Relaxed structures: Ibam Ti6Ge5(110) on Pm-3m YZn(110)

2 cells of Ti6Ge5(110) on 5 of YZn(110), with [001] along [1-10]; the film is strained by −3.4% and −4.5% in the plane and +2.5% along its normal. The learned potential PET-MAD placed the film on the substrate, for up to three pairs of terminations. DFT then relaxed up to 6 Å on each side of the interface, with the rest of the substrate held and the rest of the film rigid, and the same atoms of each slab alone.

The interface (40 Ge, 48 Ti, 25 Y and 25 Zn atoms), relaxed in r2SCAN+rVV10:
138
Lattice="0 5.0246 0 -17.7647 0 0 0 0 40.32" pbc="T T F"
Y -14.215 5.019 7.198
Y -10.662 5.019 7.198
Y -7.109 5.019 7.198
Y -3.556 5.019 7.198
Y -0.003 5.019 7.198
Zn -15.99 2.506 7.252
Zn -12.438 2.506 7.252
Zn -8.884 2.506 7.252
Zn -5.332 2.506 7.252
Zn -1.779 2.506 7.252
Zn -15.985 5.024 9.643
Zn -12.432 5.024 9.643
Zn -8.879 5.024 9.643
Zn -5.326 5.024 9.643
Zn -1.773 5.024 9.643
Y -17.761 2.509 9.693
Y -14.208 2.509 9.693
Y -10.655 2.509 9.693
Y -7.102 2.509 9.693
Y -3.549 2.509 9.693
Y -14.212 0 12.184
Y -10.659 0 12.184
Y -7.106 0 12.184
Y -3.553 0 12.184
Y 0 0 12.184
Zn -15.988 2.512 12.184
Zn -12.435 2.512 12.184
Zn -8.882 2.512 12.184
Zn -5.329 2.512 12.184
Zn -1.776 2.512 12.184
Zn -12.452 0.037 14.582
Zn -5.414 0.045 14.623
Zn -1.748 0.028 14.57
Zn -8.796 0.056 14.638
Zn -15.992 0.009 14.739
Y -14.165 2.52 14.65
Y -3.577 2.544 14.656
Y -0.043 2.516 14.666
Y -10.625 2.559 14.652
Y -7.093 2.541 15.029
Y -3.535 0.048 16.936
Y -10.673 0.09 16.971
Zn -15.995 2.42 17.086
Zn -1.944 2.517 17.236
Zn -12.262 2.554 17.211
Y -7.095 0.069 17.277
Y -14.023 5.019 17.256
Y -0.219 5.013 17.276
Zn -9.384 2.584 17.505
Zn -4.79 2.532 17.575
Ge -7.113 2.495 18.523
Ge -16 4.189 18.927
Ge -13.655 2.014 19.386
Ge -4.837 4.484 19.414
Ge -0.567 1.988 19.482
Ge -9.407 4.466 19.477
Ti -15.989 1.684 19.916
Ti -11.461 3.122 19.907
Ti -2.744 3.146 19.896
Ti -11.603 0.612 20.046
Ti -2.607 0.604 20.033
Ti -7.119 4.359 20.208
Ti -8.772 1.83 20.435
Ti -5.511 1.841 20.511
Ti -17.76 4.367 20.656
Ti -14.26 4.364 20.683
Ti -13.559 1.831 22.115
Ti -4.714 4.368 22.12
Ge -10.72 1.867 22.237
Ge -3.408 1.873 22.159
Ge -16.063 3.069 22.238
Ge -12.205 4.329 22.203
Ge -16.063 0.571 22.277
Ge -7.209 0.637 22.323
Ti -0.698 1.827 22.327
Ge -7.202 3.07 22.328
Ge -1.933 4.33 22.267
Ti -9.546 4.364 22.323
Ti -5.381 1.839 23.711
Ti -14.261 4.336 23.692
Ti -17.709 4.345 24.124
Ti -8.835 1.842 24.176
Ti -11.572 0.582 24.474
Ti -2.695 0.581 24.463
Ti -11.577 3.093 24.463
Ti -2.69 3.094 24.474
Ti -16.084 1.85 24.565
Ti -7.202 4.362 24.565
Ge -13.706 1.829 24.723
Ge -4.824 4.341 24.723
Ge -0.642 1.833 25.306
Ge -9.525 4.345 25.306
Ge -6.793 1.855 25.715
Ge -15.676 4.368 25.715
Ge -4.205 1.833 26.112
Ge -13.088 4.345 26.112
Ge -10.355 1.859 26.516
Ge -1.472 4.371 26.516
Ge -15.055 1.862 27.103
Ge -6.173 4.374 27.103
Ti -12.675 1.829 27.264
Ti -3.793 4.341 27.264
Ti -17.183 0.596 27.363
Ti -8.307 0.593 27.352
Ti -17.19 3.105 27.352
Ti -8.3 3.108 27.363
Ti -2.202 1.843 27.684
Ti -11.084 4.356 27.684
Ti -5.583 1.849 28.127
Ti -14.465 4.362 28.127
Ti -10.336 1.848 29.324
Ti -1.454 4.36 29.324
Ge -0.308 1.85 29.493
Ge -9.191 4.363 29.493
Ge -12.709 0.592 29.617
Ge -3.829 0.585 29.612
Ge -7.597 1.842 29.571
Ge -12.711 3.097 29.612
Ge -3.827 3.105 29.617
Ge -16.48 4.355 29.571
Ti -15.197 1.842 29.666
Ti -6.314 4.354 29.666
Ti -5.594 1.845 31.271
Ti -2.167 1.845 31.319
Ti -14.476 4.358 31.271
Ti -11.049 4.357 31.319
Ti -17.246 0.608 31.674
Ti -8.367 0.57 31.68
Ti -17.249 3.082 31.68
Ti -8.364 3.12 31.674
Ti -12.784 1.845 31.987
Ti -3.902 4.357 31.987
Ge -10.393 1.85 32.31
Ge -1.511 4.362 32.31
Ge -15.185 1.848 32.385
Ge -6.303 4.36 32.385
Ge -3.913 1.851 33.175
Ge -12.795 4.363 33.175

The strained slab of Ibam Ti6Ge5(110) alone (40 Ge and 48 Ti atoms), relaxed in r2SCAN+rVV10:
88
Lattice="0 5.0246 0 -17.7647 0 0 0 0 28" pbc="T T F"
Ge -7.102 1.867 6.667
Ge -15.984 4.379 6.667
Ge -13.585 1.867 7.506
Ge -4.703 4.379 7.506
Ge -0.603 1.864 7.64
Ge -9.485 4.376 7.64
Ti -15.97 1.864 7.91
Ti -7.088 4.377 7.91
Ti -11.535 0.621 8.211
Ti -2.651 0.595 8.215
Ti -11.533 3.107 8.215
Ti -2.652 3.133 8.211
Ti -8.817 1.865 8.588
Ti -5.448 1.865 8.631
Ti -17.699 4.377 8.588
Ti -14.331 4.377 8.631
Ti -13.555 1.865 10.225
Ti -4.673 4.378 10.225
Ge -16.062 0.615 10.293
Ge -7.181 0.602 10.291
Ge -3.416 1.867 10.321
Ge -16.063 3.115 10.291
Ge -7.18 3.127 10.293
Ge -12.299 4.379 10.321
Ge -10.703 1.86 10.394
Ge -1.82 4.373 10.394
Ti -0.689 1.862 10.478
Ti -9.571 4.375 10.478
Ti -5.426 1.861 11.788
Ti -14.308 4.373 11.788
Ti -8.799 1.864 12.235
Ti -17.681 4.376 12.235
Ti -2.7 0.605 12.549
Ti -11.583 3.117 12.549
Ti -11.578 0.606 12.56
Ti -2.696 3.118 12.56
Ti -16.09 1.874 12.651
Ti -7.207 4.386 12.651
Ge -13.712 1.853 12.809
Ge -4.83 4.365 12.809
Ge -0.648 1.857 13.392
Ge -9.531 4.369 13.392
Ge -6.799 1.879 13.801
Ge -15.681 4.392 13.801
Ge -4.211 1.857 14.198
Ge -13.094 4.369 14.198
Ge -10.36 1.883 14.602
Ge -1.478 4.395 14.602
Ge -15.061 1.886 15.189
Ge -6.179 4.398 15.189
Ti -12.681 1.853 15.35
Ti -3.798 4.365 15.35
Ti -17.188 0.62 15.448
Ti -8.313 0.617 15.438
Ti -17.196 3.129 15.438
Ti -8.306 3.132 15.448
Ti -2.208 1.867 15.77
Ti -11.09 4.38 15.77
Ti -5.588 1.873 16.213
Ti -14.471 4.386 16.213
Ti -10.342 1.872 17.41
Ti -1.459 4.384 17.41
Ge -0.314 1.875 17.579
Ge -9.197 4.387 17.579
Ge -12.715 0.616 17.703
Ge -3.834 0.609 17.698
Ge -7.603 1.867 17.657
Ge -12.717 3.121 17.698
Ge -3.833 3.129 17.703
Ge -16.485 4.379 17.657
Ti -15.202 1.866 17.752
Ti -6.32 4.378 17.752
Ti -5.6 1.869 19.357
Ti -2.173 1.869 19.405
Ti -14.482 4.382 19.357
Ti -11.055 4.381 19.405
Ti -17.252 0.632 19.76
Ti -8.373 0.594 19.766
Ti -17.255 3.106 19.766
Ti -8.369 3.144 19.76
Ti -12.79 1.869 20.073
Ti -3.908 4.381 20.073
Ge -10.399 1.874 20.396
Ge -1.517 4.386 20.396
Ge -15.191 1.872 20.471
Ge -6.309 4.384 20.471
Ge -3.918 1.875 21.261
Ge -12.801 4.387 21.261

The interface (40 Ge, 48 Ti, 25 Y and 25 Zn atoms), relaxed in r2SCAN+rVV10:
138
Lattice="0 5.0246 0 -17.7647 0 0 0 0 40.32" pbc="T T F"
Y -14.215 5.019 7.324
Y -10.662 5.019 7.324
Y -7.109 5.019 7.324
Y -3.556 5.019 7.324
Y -0.003 5.019 7.324
Zn -15.99 2.506 7.379
Zn -12.438 2.506 7.379
Zn -8.884 2.506 7.379
Zn -5.332 2.506 7.379
Zn -1.779 2.506 7.379
Y -17.761 2.509 9.82
Y -14.208 2.509 9.82
Y -10.655 2.509 9.82
Y -7.102 2.509 9.82
Y -3.549 2.509 9.82
Zn -15.985 5.024 9.77
Zn -12.432 5.024 9.77
Zn -8.879 5.024 9.77
Zn -5.326 5.024 9.77
Zn -1.773 5.024 9.77
Y -14.212 0 12.311
Y -10.659 0 12.311
Y -7.106 0 12.311
Y -3.553 0 12.311
Y 0 0 12.311
Zn -15.988 2.512 12.311
Zn -12.435 2.512 12.311
Zn -8.882 2.512 12.311
Zn -5.329 2.512 12.311
Zn -1.776 2.512 12.311
Zn -1.873 4.998 14.634
Y -0.045 2.563 14.731
Zn -15.805 5.023 14.704
Y -10.719 2.498 14.803
Y -7.019 2.489 14.786
Zn -5.34 4.979 14.764
Zn -12.567 0.002 14.877
Y -3.559 2.463 14.919
Y -14.258 2.517 15.011
Zn -8.819 5.018 14.963
Y -17.686 0.153 16.805
Zn -8.823 2.441 16.992
Y -3.546 4.923 17.202
Y -10.745 4.951 17.337
Zn -12.685 2.526 17.535
Zn -16.114 2.62 17.481
Y -6.976 4.973 17.455
Zn -1.965 2.397 17.834
Y -14.245 0.037 17.86
Zn -4.715 2.382 18.444
Ge -10.543 2.401 18.739
Ge -1.503 4.785 18.997
Ge -7.517 2.414 19.097
Ge -16.596 4.637 19.311
Ge -5.179 4.803 19.755
Ge -14.056 2.39 19.862
Ge -9.837 4.843 20.144
Ge -0.976 2.284 20.355
Ti -11.96 1.099 20.49
Ti -16.368 2.176 20.461
Ti -11.978 3.621 20.543
Ti -3.117 1.038 20.62
Ti -3.097 3.565 20.584
Ti -7.514 4.83 20.551
Ti -9.201 2.319 21.13
Ti -5.857 2.29 21.081
Ti -14.746 4.819 21.151
Ti -0.343 4.791 21.304
Ti -5.129 4.824 22.617
Ti -13.975 2.325 22.672
Ge -12.665 4.852 22.736
Ge -16.449 1.044 22.841
Ge -7.589 1.061 22.817
Ge -11.181 2.317 22.806
Ge -3.82 2.314 22.758
Ge -16.445 3.529 22.815
Ge -7.583 3.565 22.814
Ti -9.983 4.83 22.874
Ge -2.337 4.808 22.859
Ti -1.102 2.299 23.028
Ti -5.816 2.305 24.26
Ti -14.674 4.808 24.254
Ti -9.237 2.322 24.676
Ti -0.354 4.835 24.676
Ti -11.994 1.047 25.031
Ti -3.116 1.046 25.021
Ti -11.998 3.558 25.021
Ti -3.112 3.559 25.031
Ti -16.506 2.314 25.123
Ti -7.623 4.827 25.123
Ge -14.128 2.294 25.28
Ge -5.246 4.806 25.28
Ge -1.064 2.298 25.864
Ge -9.946 4.81 25.864
Ge -7.215 2.321 26.272
Ge -16.097 4.833 26.272
Ge -4.627 2.298 26.67
Ge -13.509 4.81 26.67
Ge -10.776 2.324 27.073
Ge -1.894 4.836 27.073
Ge -15.477 2.327 27.66
Ge -6.595 4.839 27.66
Ti -13.097 2.294 27.822
Ti -4.214 4.806 27.822
Ti -17.616 1.061 27.91
Ti -8.742 1.051 27.901
Ti -17.624 3.563 27.901
Ti -8.733 3.573 27.91
Ti -2.618 2.308 28.238
Ti -11.5 4.82 28.238
Ti -6.025 2.314 28.676
Ti -14.908 4.827 28.676
Ti -10.762 2.311 29.923
Ti -1.88 4.823 29.923
Ge -13.138 1.041 30.149
Ge -4.257 1.061 30.144
Ge -8.03 2.305 30.14
Ge -0.723 2.313 30.061
Ge -13.14 3.573 30.144
Ge -4.256 3.554 30.149
Ge -16.913 4.817 30.14
Ge -9.605 4.825 30.061
Ti -15.624 2.305 30.236
Ti -6.742 4.817 30.236
Ti -6.008 2.306 31.819
Ti -14.89 4.819 31.819
Ti -2.605 2.307 31.85
Ti -11.487 4.819 31.85
Ti -8.784 1.032 32.273
Ti -17.675 1.066 32.266
Ti -17.666 3.545 32.273
Ti -8.793 3.578 32.266
Ti -13.227 2.309 32.394
Ti -4.345 4.822 32.394
Ge -10.867 2.302 32.947
Ge -1.985 4.814 32.947
Ge -15.576 2.296 33.053
Ge -6.694 4.808 33.053

The strained slab of Ibam Ti6Ge5(110) alone (40 Ge and 48 Ti atoms), relaxed in r2SCAN+rVV10:
88
Lattice="0 5.0246 0 -17.7647 0 0 0 0 28" pbc="T T F"
Ge -1.306 0.121 6.845
Ge -10.195 2.615 6.847
Ge -7.756 2.251 7.217
Ge -16.637 4.76 7.219
Ge -14.034 2.334 8.062
Ge -5.153 4.847 8.06
Ge -1.01 2.382 8.202
Ge -9.892 4.891 8.191
Ti -16.392 2.263 8.562
Ti -7.511 4.778 8.565
Ti -3.06 1.047 8.687
Ti -11.973 1.103 8.739
Ti -11.941 3.558 8.688
Ti -3.093 3.618 8.741
Ti -5.975 2.298 9.074
Ti -14.855 4.809 9.075
Ti -9.252 2.306 9.343
Ti -0.372 4.818 9.343
Ti -14.018 2.295 10.791
Ge -3.881 2.3 10.83
Ge -12.763 4.812 10.829
Ti -5.136 4.807 10.79
Ge -7.599 1.034 10.895
Ge -16.477 1.052 10.906
Ge -16.481 3.546 10.893
Ge -7.595 3.564 10.907
Ge -11.209 2.315 10.965
Ti -1.135 2.31 11.01
Ti -10.018 4.822 11.005
Ge -2.327 4.829 10.966
Ti -5.853 2.296 12.363
Ti -14.735 4.808 12.363
Ti -9.27 2.318 12.777
Ti -0.387 4.831 12.777
Ti -12.027 1.043 13.133
Ti -3.149 1.042 13.122
Ti -12.031 3.554 13.122
Ti -3.144 3.555 13.133
Ti -16.538 2.311 13.224
Ti -7.656 4.823 13.224
Ge -14.161 2.29 13.382
Ge -5.278 4.802 13.382
Ge -1.097 2.294 13.965
Ge -9.979 4.806 13.965
Ge -7.248 2.317 14.374
Ge -16.13 4.829 14.374
Ge -4.66 2.294 14.771
Ge -13.542 4.806 14.771
Ge -10.809 2.32 15.175
Ge -1.927 4.832 15.175
Ge -15.51 2.323 15.762
Ge -6.627 4.835 15.762
Ti -13.129 2.29 15.923
Ti -4.247 4.802 15.923
Ti -8.774 1.047 16.003
Ti -17.649 1.057 16.011
Ti -17.657 3.559 16.003
Ti -8.766 3.569 16.011
Ti -2.651 2.304 16.34
Ti -11.533 4.816 16.34
Ti -6.058 2.31 16.777
Ti -14.94 4.822 16.777
Ti -10.795 2.307 18.025
Ti -1.912 4.819 18.025
Ge -4.29 1.057 18.245
Ge -8.063 2.301 18.241
Ge -0.756 2.309 18.163
Ge -13.172 3.569 18.245
Ge -16.945 4.813 18.241
Ge -9.638 4.821 18.163
Ge -13.171 1.037 18.251
Ti -15.657 2.301 18.337
Ge -4.288 3.55 18.251
Ti -6.775 4.813 18.337
Ti -6.04 2.302 19.921
Ti -14.923 4.815 19.921
Ti -2.637 2.303 19.952
Ti -11.52 4.815 19.952
Ti -8.816 1.028 20.374
Ti -17.708 1.062 20.367
Ti -17.699 3.541 20.374
Ti -8.826 3.574 20.367
Ti -13.26 2.306 20.495
Ti -4.378 4.818 20.495
Ge -10.9 2.298 21.049
Ge -2.018 4.81 21.049
Ge -15.609 2.292 21.155
Ge -6.726 4.804 21.155

The interface (40 Ge, 48 Ti, 25 Y and 25 Zn atoms), relaxed in r2SCAN+rVV10:
138
Lattice="0 5.0246 0 -17.7647 0 0 0 0 40.32" pbc="T T F"
Zn -15.99 2.506 7.13
Zn -12.438 2.506 7.13
Zn -8.884 2.506 7.13
Zn -5.332 2.506 7.13
Zn -1.779 2.506 7.13
Y -14.215 5.019 7.076
Y -10.662 5.019 7.076
Y -7.109 5.019 7.076
Y -3.556 5.019 7.076
Y -0.003 5.019 7.076
Zn -15.985 5.024 9.521
Zn -12.432 5.024 9.521
Zn -8.879 5.024 9.521
Zn -5.326 5.024 9.521
Zn -1.773 5.024 9.521
Y -17.761 2.509 9.571
Y -14.208 2.509 9.571
Y -10.655 2.509 9.571
Y -7.102 2.509 9.571
Y -3.549 2.509 9.571
Y -14.212 0 12.062
Y -10.659 0 12.062
Y -7.106 0 12.062
Y -3.553 0 12.062
Y 0 0 12.062
Zn -15.988 2.512 12.062
Zn -12.435 2.512 12.062
Zn -8.882 2.512 12.062
Zn -5.329 2.512 12.062
Zn -1.776 2.512 12.062
Zn -12.448 0.05 14.546
Zn -8.812 0.098 14.463
Zn -5.382 0.085 14.508
Y -14.185 2.482 14.463
Y -3.606 2.58 14.532
Y -17.752 2.448 14.6
Y -10.62 2.553 14.553
Zn -15.967 5.017 14.646
Zn -1.699 5.024 14.563
Y -7.128 2.648 14.681
Y -10.547 0.061 16.892
Y -3.523 0.177 16.912
Zn -15.811 2.155 16.924
Zn -12.457 2.24 16.955
Zn -1.999 2.625 16.975
Y -7.079 0.308 17.062
Y -14.132 4.67 17.142
Y -17.659 4.724 17.228
Zn -5.203 2.666 17.253
Zn -8.782 2.667 17.496
Ge -14.088 1.938 18.991
Ge -0.959 1.736 19.13
Ge -5.156 4.337 19.149
Ge -9.834 4.266 19.436
Ti -16.395 1.69 19.642
Ti -11.883 2.936 19.609
Ti -3.089 2.945 19.634
Ti -12.063 0.434 19.683
Ti -7.493 3.961 19.663
Ti -2.977 0.411 19.883
Ti -9.152 1.623 20.142
Ti -5.879 1.649 20.145
Ti -0.316 4.216 20.24
Ti -14.823 4.259 20.234
Ti -13.963 1.683 21.768
Ge -12.697 4.166 21.826
Ti -5.075 4.185 21.823
Ge -16.473 0.433 21.929
Ge -7.565 0.372 21.881
Ge -11.132 1.671 21.891
Ge -3.831 1.73 21.865
Ge -16.482 2.933 21.917
Ge -7.578 2.87 21.94
Ti -1.114 1.638 22.019
Ge -2.241 4.112 21.965
Ti -9.973 4.167 22.103
Ti -5.808 1.634 23.365
Ti -14.691 4.169 23.354
Ti -9.214 1.637 23.771
Ti -0.33 4.173 23.795
Ti -11.966 0.399 24.086
Ti -3.104 0.407 24.081
Ti -11.984 2.917 24.084
Ti -3.089 2.914 24.139
Ti -16.5 1.672 24.238
Ti -7.618 4.162 24.225
Ge -14.111 1.649 24.394
Ge -5.232 4.159 24.424
Ge -1.058 1.644 24.964
Ge -9.94 4.157 24.964
Ge -7.208 1.667 25.372
Ge -16.091 4.179 25.372
Ge -4.621 1.644 25.77
Ge -13.503 4.156 25.77
Ge -10.77 1.67 26.173
Ge -1.887 4.183 26.173
Ge -15.47 1.673 26.761
Ge -6.588 4.185 26.761
Ti -13.09 1.64 26.921
Ti -4.208 4.153 26.921
Ti -17.598 0.407 27.02
Ti -8.723 0.404 27.01
Ti -17.605 2.917 27.01
Ti -8.715 2.919 27.02
Ti -2.594 1.639 27.364
Ti -11.476 4.152 27.364
Ti -6.029 1.657 27.776
Ti -14.911 4.17 27.776
Ti -10.757 1.648 28.977
Ti -1.874 4.161 28.977
Ge -13.167 0.4 29.237
Ge -4.288 0.385 29.239
Ge -0.658 1.671 29.165
Ge -13.171 2.897 29.239
Ge -4.284 2.913 29.237
Ge -9.54 4.184 29.165
Ti -15.621 1.651 29.324
Ge -8 1.658 29.288
Ge -16.882 4.17 29.288
Ti -6.739 4.164 29.324
Ti -2.613 1.643 30.769
Ti -11.495 4.155 30.769
Ti -5.924 1.665 31.036
Ti -14.806 4.177 31.036
Ti -8.781 0.395 31.448
Ti -17.647 0.473 31.409
Ti -17.663 2.908 31.448
Ti -8.765 2.985 31.409
Ti -13.216 1.627 31.583
Ti -4.333 4.139 31.583
Ge -10.846 1.721 31.692
Ge -1.963 4.233 31.692
Ge -15.574 1.69 32.021
Ge -6.692 4.203 32.021
Ge -4.15 1.647 32.909
Ge -13.033 4.16 32.909
Ge -1.745 2.178 33.298
Ge -10.628 4.69 33.298

The strained slab of Ibam Ti6Ge5(110) alone (40 Ge and 48 Ti atoms), relaxed in r2SCAN+rVV10:
88
Lattice="0 5.0246 0 -17.7647 0 0 0 0 28" pbc="T T F"
Ge -14.017 1.663 6.884
Ge -0.946 1.66 6.931
Ge -9.828 4.172 6.931
Ge -5.135 4.175 6.884
Ti -16.366 1.661 7.494
Ti -7.484 4.173 7.494
Ti -11.911 0.415 7.591
Ti -3.028 0.394 7.595
Ti -11.91 2.906 7.595
Ti -3.029 2.928 7.591
Ti -9.169 1.661 7.965
Ti -5.83 1.661 8.018
Ti -14.713 4.173 8.018
Ti -0.287 4.173 7.965
Ge -16.442 0.396 9.736
Ge -7.56 0.413 9.734
Ti -13.92 1.662 9.656
Ge -3.795 1.664 9.716
Ge -16.442 2.925 9.734
Ge -7.56 2.908 9.736
Ge -12.678 4.176 9.716
Ti -5.038 4.174 9.656
Ge -11.072 1.658 9.781
Ti -1.071 1.659 9.827
Ti -9.954 4.171 9.827
Ge -2.19 4.17 9.781
Ti -5.792 1.658 11.206
Ti -14.674 4.17 11.206
Ti -9.178 1.657 11.643
Ti -0.296 4.17 11.643
Ti -3.06 0.405 11.949
Ti -11.942 2.918 11.949
Ti -11.935 0.401 11.959
Ti -3.052 2.914 11.959
Ti -16.468 1.664 12.066
Ti -7.586 4.176 12.066
Ge -14.08 1.656 12.262
Ge -5.198 4.168 12.262
Ge -1.024 1.65 12.812
Ge -9.906 4.162 12.812
Ge -7.175 1.672 13.22
Ge -16.057 4.184 13.22
Ge -4.587 1.649 13.618
Ge -13.469 4.162 13.618
Ge -10.736 1.675 14.021
Ge -1.853 4.188 14.021
Ge -15.437 1.678 14.609
Ge -6.554 4.191 14.609
Ti -13.056 1.645 14.77
Ti -4.174 4.158 14.77
Ti -17.564 0.412 14.868
Ti -8.689 0.409 14.858
Ti -17.571 2.922 14.858
Ti -8.681 2.924 14.868
Ti -2.56 1.645 15.213
Ti -11.442 4.157 15.213
Ti -5.995 1.662 15.624
Ti -14.877 4.175 15.624
Ti -10.723 1.653 16.825
Ti -1.84 4.166 16.825
Ge -0.624 1.677 17.014
Ge -9.507 4.189 17.014
Ge -13.133 0.406 17.086
Ge -4.254 0.39 17.087
Ge -7.966 1.663 17.137
Ge -13.137 2.902 17.087
Ge -4.25 2.918 17.086
Ge -16.849 4.175 17.137
Ti -15.588 1.657 17.172
Ti -6.705 4.169 17.172
Ti -2.579 1.648 18.617
Ti -11.461 4.161 18.617
Ti -5.89 1.67 18.884
Ti -14.773 4.183 18.884
Ti -8.747 0.401 19.296
Ti -17.613 0.478 19.258
Ti -17.629 2.913 19.296
Ti -8.731 2.991 19.258
Ti -13.182 1.632 19.431
Ti -4.299 4.144 19.431
Ge -10.812 1.726 19.541
Ge -1.929 4.238 19.541
Ge -15.541 1.695 19.87
Ge -6.658 4.208 19.87
Ge -4.116 1.653 20.757
Ge -12.999 4.165 20.757
Ge -1.711 2.183 21.146
Ge -10.594 4.695 21.146
